Relaxed structures from a DFT study of the (214) twin boundary in C11b MoSi2

They can include metastable forms and reference structures, such as a clean host or a free molecule. Learned potentials proposed many of the starting structures, and made any amorphous part.

One form of the boundary (42 Mo and 84 Si atoms), relaxed in r2SCAN:
126
Lattice="7.1594 0 0 2.8638 9.6916 0 0 0 24.8234" pbc="T T T"
Mo 5.732 0.416 0.008
Si 6.439 8.658 0.206
Si 4.287 7.173 0.442
Mo 2.145 5.706 0.574
Si 7.157 4.231 0.751
Si 5.018 2.705 0.933
Mo 2.856 1.242 1.198
Si 3.583 9.476 1.39
Si 8.588 8.003 1.607
Mo 6.427 6.558 1.738
Si 4.289 5.079 1.902
Si 2.153 3.568 2.037
Mo 7.164 2.066 2.284
Si 4.997 0.62 2.551
Si 5.739 8.841 2.852
Mo 3.582 7.383 2.991
Si 8.57 5.92 3.088
Si 6.423 4.452 3.208
Mo 4.278 2.978 3.364
Si 2.147 1.434 3.754
Si 2.881 9.621 3.955
Mo 7.869 8.178 4.105
Si 5.703 6.737 4.314
Mo 1.409 3.787 4.372
Si 3.537 5.239 4.398
Si 6.352 2.304 4.533
Si 4.513 0.51 5.638
Si 3.425 2.814 5.638
Mo 5.677 4.523 5.638
Si 7.74 5.995 5.638
Si 2.821 7.645 5.638
Mo 5.028 8.976 5.638
Si 6.352 2.304 6.742
Mo 1.409 3.787 6.903
Si 3.537 5.239 6.877
Si 5.703 6.737 6.961
Mo 7.869 8.178 7.171
Si 2.881 9.621 7.32
Si 2.147 1.434 7.522
Mo 4.278 2.978 7.911
Si 6.423 4.452 8.068
Si 8.57 5.92 8.188
Mo 3.582 7.383 8.284
Si 5.739 8.841 8.424
Si 4.997 0.62 8.725
Mo 7.164 2.066 8.992
Si 2.153 3.568 9.238
Si 4.289 5.079 9.373
Mo 6.427 6.558 9.537
Si 8.588 8.003 9.668
Si 3.583 9.476 9.885
Mo 2.856 1.242 10.078
Si 5.018 2.705 10.343
Si 7.157 4.231 10.525
Mo 2.145 5.706 10.701
Si 4.287 7.173 10.834
Si 6.439 8.658 11.07
Mo 5.732 0.416 11.267
Si 0.73 1.87 11.473
Si 2.873 3.367 11.68
Mo 5.012 4.846 11.844
Si 7.15 6.325 12.007
Si 9.294 7.822 12.214
Mo 4.291 9.276 12.42
Si 3.585 1.033 12.617
Si 5.736 2.519 12.853
Mo 7.879 3.986 12.986
Si 2.866 5.461 13.162
Si 5.005 6.986 13.345
Mo 7.167 8.45 13.609
Si 6.44 0.215 13.802
Si 1.435 1.689 14.019
Mo 3.596 3.134 14.15
Si 5.734 4.612 14.314
Si 7.87 6.124 14.449
Mo 2.859 7.625 14.695
Si 5.026 9.072 14.963
Si 4.284 0.851 15.264
Mo 6.441 2.308 15.403
Si 1.453 3.772 15.499
Si 3.6 5.24 15.62
Mo 5.745 6.713 15.776
Si 7.876 8.258 16.165
Si 7.142 0.07 16.367
Mo 2.155 1.514 16.516
Si 4.32 2.954 16.726
Si 6.486 4.452 16.81
Mo 8.614 5.905 16.784
Si 3.671 7.388 16.945
Mo 4.996 0.716 18.049
Si 7.202 2.047 18.049
Si 2.283 3.696 18.049
Mo 4.347 5.169 18.049
Si 6.599 6.877 18.049
Si 5.51 9.181 18.049
Si 3.671 7.388 19.154
Si 6.486 4.452 19.289
Mo 8.614 5.905 19.315
Si 4.32 2.954 19.373
Mo 2.155 1.514 19.583
Si 7.142 0.07 19.732
Si 7.876 8.258 19.934
Mo 5.745 6.713 20.323
Si 3.6 5.24 20.479
Si 1.453 3.772 20.599
Mo 6.441 2.308 20.696
Si 4.284 0.851 20.835
Si 5.026 9.072 21.136
Mo 2.859 7.625 21.403
Si 7.87 6.124 21.65
Si 5.734 4.612 21.785
Mo 3.596 3.134 21.949
Si 1.435 1.689 22.08
Si 6.44 0.215 22.297
Mo 7.167 8.45 22.489
Si 5.005 6.986 22.754
Si 2.866 5.461 22.937
Mo 7.879 3.986 23.113
Si 5.736 2.519 23.246
Si 3.585 1.033 23.481
Mo 4.291 9.276 23.679
Si 9.294 7.822 23.884
Si 7.15 6.325 24.092
Mo 5.012 4.846 24.255
Si 2.873 3.367 24.419
Si 0.73 1.87 24.626

One form of the boundary (42 Mo and 84 Si atoms), relaxed in r2SCAN:
126
Lattice="7.1594 0 0 2.8638 9.6916 0 0 0 24.8483" pbc="T T T"
Mo 8.919 6.126 0.197
Si 6.767 4.66 0.403
Si 4.625 3.138 0.615
Mo 2.472 1.685 0.799
Si 0.333 0.221 0.948
Si 8.191 8.425 1.181
Mo 6.05 6.963 1.334
Si 3.925 5.485 1.473
Si 1.74 3.998 1.779
Mo 6.762 2.539 1.944
Si 4.62 1.051 2.14
Si 5.353 9.274 2.337
Mo 3.2 7.802 2.492
Si 8.176 6.337 2.696
Si 6.049 4.83 2.938
Mo 3.898 3.357 3.128
Si 1.768 1.895 3.297
Si 6.769 0.478 3.467
Mo 7.478 8.602 3.67
Si 3.242 5.643 3.83
Si 5.323 7.196 3.821
Mo 8.241 4.211 4.237
Si 5.965 2.8 4.579
Si 3.95 1.174 4.762
Mo 4.613 9.549 4.836
Si 2.507 8.134 4.857
Si 7.376 6.341 5.165
Mo 5.207 5.068 5.421
Si 3.163 3.521 5.61
Mo 6.087 0.641 5.903
Si 0.825 2.186 5.858
Si 2.703 5.89 6.079
Si 5.539 7.561 6.231
Mo 8.291 7.757 6.916
Si 2.609 1.094 7.069
Si 3.497 9.08 7.094
Mo 4.666 2.533 7.382
Si 6.682 4.109 7.496
Si 1.653 5.436 8.036
Mo 3.977 6.915 8.135
Si 5.365 0.222 8.323
Si 6.214 8.297 8.365
Mo 7.571 1.726 8.463
Si 2.534 3.195 8.662
Si 4.707 4.634 8.95
Mo 6.839 6.098 9.299
Si 9.001 7.579 9.387
Mo 3.237 0.831 9.641
Si 3.968 9.054 9.553
Si 5.401 2.313 9.853
Si 7.549 3.767 10.114
Mo 2.543 5.257 10.355
Si 4.682 6.727 10.541
Si 6.842 8.212 10.769
Mo 6.115 0.011 10.865
Si 1.101 1.463 11.022
Si 3.245 2.957 11.24
Mo 5.396 4.402 11.475
Si 7.549 5.884 11.676
Si 2.542 7.377 11.895
Mo 4.685 8.863 12.064
Si 3.967 0.623 12.207
Si 6.115 2.106 12.403
Mo 1.104 3.566 12.621
Si 3.256 5.031 12.828
Si 5.398 6.554 13.039
Mo 7.551 8.006 13.223
Si 9.691 9.471 13.372
Si 1.832 1.267 13.605
Mo 3.973 2.728 13.758
Si 6.099 4.207 13.897
Si 8.283 5.693 14.204
Mo 3.262 7.153 14.368
Si 5.403 8.641 14.564
Si 4.67 0.418 14.761
Mo 6.823 1.889 14.917
Si 1.847 3.354 15.12
Si 3.975 4.862 15.362
Mo 6.125 6.335 15.552
Si 8.255 7.796 15.721
Si 3.254 9.214 15.891
Mo 2.545 1.09 16.094
Si 4.701 2.495 16.245
Si 6.781 4.049 16.254
Mo 1.782 5.48 16.661
Si 4.058 6.891 17.003
Si 6.074 8.518 17.186
Mo 5.411 0.143 17.261
Si 7.516 1.558 17.281
Si 2.648 3.35 17.589
Mo 4.817 4.624 17.845
Si 6.86 6.171 18.034
Si 9.198 7.506 18.283
Mo 3.936 9.05 18.327
Si 7.32 3.801 18.503
Si 4.484 2.13 18.656
Mo 1.732 1.935 19.34
Si 6.526 0.611 19.518
Si 7.415 8.598 19.493
Mo 5.357 7.159 19.806
Si 3.341 5.583 19.92
Si 8.37 4.255 20.46
Mo 6.046 2.777 20.559
Si 4.658 9.47 20.748
Si 3.809 1.395 20.789
Mo 2.452 7.966 20.887
Si 7.489 6.497 21.086
Si 5.316 5.058 21.374
Mo 3.185 3.593 21.723
Si 1.022 2.112 21.811
Si 6.055 0.638 21.977
Mo 6.786 8.861 22.065
Si 4.622 7.379 22.278
Si 2.474 5.924 22.538
Mo 7.48 4.435 22.78
Si 5.341 2.964 22.966
Si 3.181 1.48 23.193
Mo 3.908 9.681 23.29
Si 8.922 8.228 23.446
Si 6.778 6.734 23.665
Mo 4.627 5.29 23.899
Si 2.474 3.808 24.1
Si 7.481 2.315 24.319
Mo 5.338 0.829 24.488
Si 6.056 9.069 24.631
Si 3.908 7.586 24.827

One form of the boundary (42 Mo and 84 Si atoms), relaxed in r2SCAN:
126
Lattice="7.1594 0 0 2.8638 9.6916 0 0 0 24.7311" pbc="T T T"
Si 8.635 7.884 0.172
Mo 6.481 6.428 0.325
Si 4.331 4.952 0.51
Si 2.195 3.438 0.693
Mo 7.197 1.971 0.908
Si 5.066 0.504 1.114
Si 5.763 8.724 1.379
Mo 3.63 7.279 1.539
Si 8.63 5.795 1.658
Si 6.461 4.329 1.825
Mo 4.345 2.794 2.032
Si 2.142 1.364 2.382
Mo 7.924 8.07 2.64
Si 2.92 9.538 2.551
Si 5.741 6.658 2.895
Si 3.596 5.189 3.032
Mo 1.457 3.71 3.095
Si 6.538 2.279 3.307
Si 4.303 0.507 3.597
Mo 5.02 8.936 4.118
Mo 5.77 4.521 4.245
Si 7.873 6.01 4.208
Si 2.828 7.459 4.162
Si 3.508 2.977 4.309
Si 5.711 1.438 5.33
Si 8.016 3.608 5.448
Mo 2.877 5.158 5.407
Si 5.621 6.746 5.489
Mo 7.801 8.426 5.714
Si 3.103 9.624 5.782
Si 2.187 1.498 6.05
Mo 4.3 3.001 6.555
Si 6.209 4.534 6.686
Si 8.416 6.219 6.789
Mo 3.541 7.506 6.902
Si 5.677 8.918 6.983
Si 4.863 0.673 7.428
Mo 7.183 2.209 7.465
Si 2.138 3.691 7.677
Si 4.195 5.209 7.879
Mo 6.4 6.66 8.089
Si 8.57 8.152 8.248
Si 3.558 9.595 8.428
Mo 2.806 1.361 8.651
Si 4.995 2.836 8.935
Si 7.144 4.339 9.056
Mo 2.096 5.819 9.253
Si 4.227 7.288 9.406
Si 6.383 8.772 9.639
Mo 5.697 0.539 9.823
Si 0.671 1.995 9.98
Si 2.822 3.495 10.215
Mo 4.973 4.968 10.393
Si 7.109 6.436 10.579
Si 9.259 7.931 10.787
Mo 4.243 9.393 10.968
Si 3.536 1.152 11.162
Si 5.698 2.64 11.408
Mo 7.828 4.113 11.539
Si 2.818 5.583 11.72
Si 4.96 7.101 11.914
Mo 7.125 8.556 12.147
Si 6.407 0.312 12.354
Si 1.388 1.807 12.537
Mo 3.542 3.263 12.691
Si 5.692 4.74 12.875
Si 7.829 6.254 13.059
Mo 2.826 7.721 13.274
Si 4.957 9.187 13.479
Si 4.26 0.968 13.745
Mo 6.393 2.412 13.905
Si 1.393 3.896 14.024
Si 3.562 5.363 14.191
Mo 5.678 6.898 14.398
Si 7.881 8.328 14.748
Si 7.103 0.153 14.916
Mo 2.099 1.621 15.006
Si 4.282 3.033 15.261
Si 6.427 4.503 15.398
Mo 8.566 5.981 15.461
Si 3.485 7.413 15.672
Si 5.72 9.185 15.963
Mo 5.004 0.755 16.483
Si 7.195 2.232 16.528
Si 2.15 3.682 16.574
Mo 4.254 5.171 16.611
Si 6.515 6.715 16.675
Si 4.312 8.253 17.696
Mo 7.147 4.534 17.773
Si 2.007 6.083 17.814
Si 4.403 2.945 17.854
Si 6.92 0.068 18.147
Mo 2.222 1.265 18.08
Si 7.836 8.193 18.416
Mo 5.723 6.691 18.921
Si 3.814 5.157 19.052
Si 1.607 3.473 19.154
Si 4.346 0.774 19.348
Mo 6.482 2.185 19.268
Mo 2.84 7.483 19.831
Si 5.16 9.019 19.794
Si 7.885 6 20.043
Si 5.828 4.483 20.245
Mo 3.623 3.032 20.454
Si 1.453 1.539 20.614
Si 6.466 0.097 20.793
Mo 7.217 8.33 21.016
Si 5.028 6.855 21.301
Si 2.879 5.353 21.421
Mo 7.927 3.872 21.619
Si 5.796 2.404 21.772
Si 3.64 0.92 22.005
Mo 4.326 9.152 22.188
Si 9.352 7.697 22.346
Si 7.201 6.197 22.58
Mo 5.05 4.723 22.759
Si 2.914 3.256 22.944
Si 0.764 1.76 23.152
Mo 5.78 0.299 23.334
Si 6.488 8.539 23.528
Si 4.325 7.051 23.774
Mo 2.195 5.579 23.905
Si 7.205 4.108 24.086
Si 5.064 2.591 24.279
Mo 2.899 1.135 24.513
Si 3.617 9.38 24.719

The cleaved cell (42 Mo and 84 Si atoms), relaxed in r2SCAN:
126
Lattice="7.1594 0 0 2.8638 9.6916 0 0 0 37.8234" pbc="T T F"
Si 3.59 3.154 6.847
Mo 5.741 4.606 7.075
Si 7.874 6.039 7.269
Si 2.929 7.655 7.355
Mo 5.031 9.035 7.611
Si 4.319 0.795 7.724
Si 6.415 2.334 7.848
Mo 1.436 3.778 8.111
Si 3.583 5.246 8.21
Si 5.693 6.762 8.384
Mo 7.885 8.178 8.699
Si 2.864 9.667 8.781
Si 2.152 1.457 8.989
Mo 4.296 2.929 9.299
Si 6.401 4.405 9.446
Si 8.602 5.862 9.636
Mo 3.554 7.343 9.836
Si 5.712 8.831 9.998
Si 4.995 0.626 10.189
Mo 7.144 2.087 10.391
Si 2.132 3.55 10.553
Si 4.273 5.055 10.765
Mo 6.436 6.523 10.975
Si 8.576 7.991 11.138
Si 3.567 9.474 11.343
Mo 2.848 1.241 11.574
Si 5.006 2.702 11.747
Si 7.158 4.197 11.934
Mo 2.132 5.672 12.139
Si 4.284 7.139 12.301
Si 6.432 8.641 12.53
Mo 5.722 0.406 12.727
Si 0.708 1.869 12.88
Si 2.857 3.353 13.096
Mo 5.009 4.829 13.273
Si 7.145 6.301 13.44
Si 9.287 7.806 13.652
Mo 4.281 9.263 13.88
Si 3.572 1.031 14.06
Si 5.725 2.512 14.28
Mo 7.864 3.972 14.426
Si 2.858 5.441 14.591
Si 4.999 6.97 14.783
Mo 7.162 8.437 15.059
Si 6.432 0.212 15.238
Si 1.424 1.683 15.45
Mo 3.589 3.125 15.59
Si 5.724 4.603 15.741
Si 7.864 6.11 15.882
Mo 2.851 7.616 16.143
Si 5.02 9.067 16.401
Si 4.275 0.844 16.695
Mo 6.433 2.303 16.864
Si 1.443 3.76 16.937
Si 3.59 5.229 17.053
Mo 5.737 6.7 17.214
Si 7.87 8.248 17.606
Si 7.138 0.053 17.784
Mo 2.15 1.504 17.955
Si 4.315 2.944 18.168
Si 6.467 4.465 18.23
Mo 8.602 5.891 18.224
Si 3.667 7.379 18.385
Mo 4.987 0.708 19.487
Si 7.206 1.961 19.488
Si 2.285 3.688 19.489
Mo 4.342 5.167 19.487
Si 6.593 6.887 19.486
Si 5.511 9.178 19.498
Si 3.671 7.386 20.593
Si 6.47 4.474 20.745
Si 4.316 2.951 20.812
Mo 8.608 5.904 20.753
Mo 2.151 1.512 21.021
Si 7.143 0.061 21.198
Si 7.874 8.258 21.375
Mo 5.74 6.71 21.759
Si 3.594 5.24 21.926
Si 1.446 3.771 22.041
Mo 6.438 2.313 22.111
Si 4.277 0.854 22.288
Si 5.026 9.076 22.581
Mo 2.857 7.627 22.836
Si 7.868 6.119 23.093
Si 5.727 4.613 23.235
Mo 3.59 3.135 23.384
Si 1.431 1.692 23.525
Si 6.433 0.224 23.742
Mo 7.164 8.448 23.914
Si 5.006 6.98 24.198
Si 2.86 5.456 24.393
Mo 7.873 3.984 24.554
Si 5.724 2.524 24.704
Si 3.577 1.04 24.923
Mo 4.29 9.273 25.097
Si 9.291 7.815 25.324
Si 7.153 6.306 25.531
Mo 5.007 4.838 25.69
Si 2.871 3.359 25.878
Si 0.715 1.875 26.072
Mo 5.715 0.414 26.236
Si 6.432 8.649 26.477
Si 4.285 7.161 26.691
Mo 2.144 5.691 26.853
Si 7.144 4.22 27.057
Si 5.002 2.72 27.266
Mo 2.855 1.255 27.426
Si 3.569 9.49 27.632
Si 8.578 8.003 27.83
Mo 6.423 6.513 27.991
Si 4.313 5.031 28.19
Si 2.112 3.573 28.377
Mo 7.165 2.097 28.522
Si 5.019 0.627 28.828
Si 5.73 8.839 29.043
Mo 3.592 7.35 29.126
Si 8.561 5.933 29.447
Si 6.454 4.412 29.612
Mo 4.308 2.947 29.709
Si 2.128 1.503 29.969
Si 2.884 9.659 30.098
Mo 7.896 8.208 30.212
Si 5.795 6.828 30.47
Si 3.584 5.208 30.555
Mo 1.452 3.772 30.748
Si 6.461 2.319 30.976

The cleaved cell (42 Mo and 84 Si atoms), relaxed in r2SCAN:
126
Lattice="7.1594 0 0 2.8638 9.6916 0 0 0 37.8234" pbc="T T F"
Si 5.715 6.968 6.486
Si 3.631 3.182 7.08
Mo 5.798 4.644 7.321
Si 7.986 6.068 7.479
Si 2.893 7.647 7.642
Mo 5.065 8.974 7.855
Si 4.277 0.829 7.975
Si 6.439 2.307 8.139
Mo 1.438 3.801 8.379
Si 3.598 5.24 8.448
Si 5.713 6.712 8.833
Si 7.129 0.017 8.955
Mo 7.872 8.194 8.976
Si 2.144 1.48 9.228
Mo 4.304 2.941 9.565
Si 6.416 4.39 9.722
Si 8.606 5.871 9.904
Mo 3.567 7.349 10.089
Si 5.716 8.85 10.271
Si 5.001 0.634 10.449
Mo 7.149 2.084 10.658
Si 2.138 3.552 10.815
Si 4.271 5.052 11.035
Mo 6.446 6.522 11.258
Si 8.578 8.003 11.405
Si 3.569 9.482 11.602
Mo 2.848 1.245 11.838
Si 5.008 2.704 12.012
Si 7.163 4.196 12.207
Mo 2.136 5.678 12.404
Si 4.286 7.142 12.575
Si 6.436 8.647 12.801
Mo 5.725 0.409 12.996
Si 0.712 1.868 13.15
Si 2.861 3.355 13.364
Mo 5.013 4.832 13.542
Si 7.153 6.3 13.724
Si 9.29 7.81 13.921
Mo 4.284 9.265 14.146
Si 3.576 1.034 14.327
Si 5.729 2.515 14.548
Mo 7.869 3.975 14.694
Si 2.863 5.443 14.861
Si 5.002 6.973 15.054
Mo 7.166 8.439 15.328
Si 6.435 0.213 15.507
Si 1.429 1.684 15.72
Mo 3.593 3.127 15.857
Si 5.728 4.604 16.013
Si 7.869 6.111 16.156
Mo 2.855 7.617 16.41
Si 5.024 9.067 16.67
Si 4.279 0.844 16.964
Mo 6.438 2.305 17.135
Si 1.447 3.76 17.209
Si 3.594 5.23 17.323
Mo 5.74 6.701 17.485
Si 7.872 8.248 17.877
Si 7.141 0.052 18.052
Mo 2.153 1.503 18.222
Si 4.319 2.942 18.44
Si 6.47 4.468 18.501
Mo 8.606 5.892 18.495
Si 3.666 7.378 18.657
Mo 4.989 0.705 19.752
Si 7.21 1.947 19.76
Si 2.288 3.684 19.76
Mo 4.345 5.163 19.757
Si 6.593 6.881 19.76
Si 5.516 9.175 19.76
Si 3.677 7.379 20.864
Si 6.469 4.471 21.024
Mo 8.606 5.894 21.022
Si 4.318 2.945 21.083
Mo 2.153 1.505 21.289
Si 7.145 0.052 21.474
Si 7.876 8.251 21.646
Mo 5.742 6.701 22.032
Si 3.594 5.232 22.198
Si 1.447 3.762 22.312
Mo 6.437 2.306 22.378
Si 4.277 0.845 22.56
Si 5.026 9.069 22.851
Mo 2.856 7.619 23.102
Si 7.868 6.109 23.368
Si 5.728 4.606 23.512
Mo 3.59 3.128 23.652
Si 1.429 1.683 23.797
Si 6.433 0.215 24.012
Mo 7.165 8.439 24.18
Si 5.006 6.969 24.474
Si 2.86 5.447 24.666
Mo 7.872 3.971 24.82
Si 5.722 2.513 24.978
Si 3.578 1.028 25.186
Mo 4.287 9.265 25.359
Si 9.289 7.802 25.597
Si 7.149 6.306 25.823
Mo 5.006 4.825 25.964
Si 2.873 3.353 26.15
Si 0.714 1.869 26.356
Mo 5.717 0.409 26.507
Si 6.432 8.637 26.749
Si 4.286 7.14 26.965
Mo 2.142 5.669 27.115
Si 7.15 4.196 27.301
Si 4.996 2.718 27.546
Mo 2.848 1.243 27.688
Si 3.588 9.456 27.87
Si 8.583 7.992 28.109
Mo 6.442 6.505 28.226
Si 4.328 5.064 28.529
Si 2.124 3.572 28.636
Mo 7.169 2.051 28.83
Si 4.977 0.622 29.086
Si 5.729 8.76 29.285
Mo 3.541 7.335 29.382
Si 8.506 5.945 29.739
Si 6.493 4.4 29.75
Mo 4.307 2.944 29.975
Si 2.177 1.471 30.189
Si 9.977 9.571 30.241
Mo 7.898 8.267 30.478
Si 3.421 5.228 30.858
Mo 1.449 3.709 30.997
Si 6.359 2.654 31.337
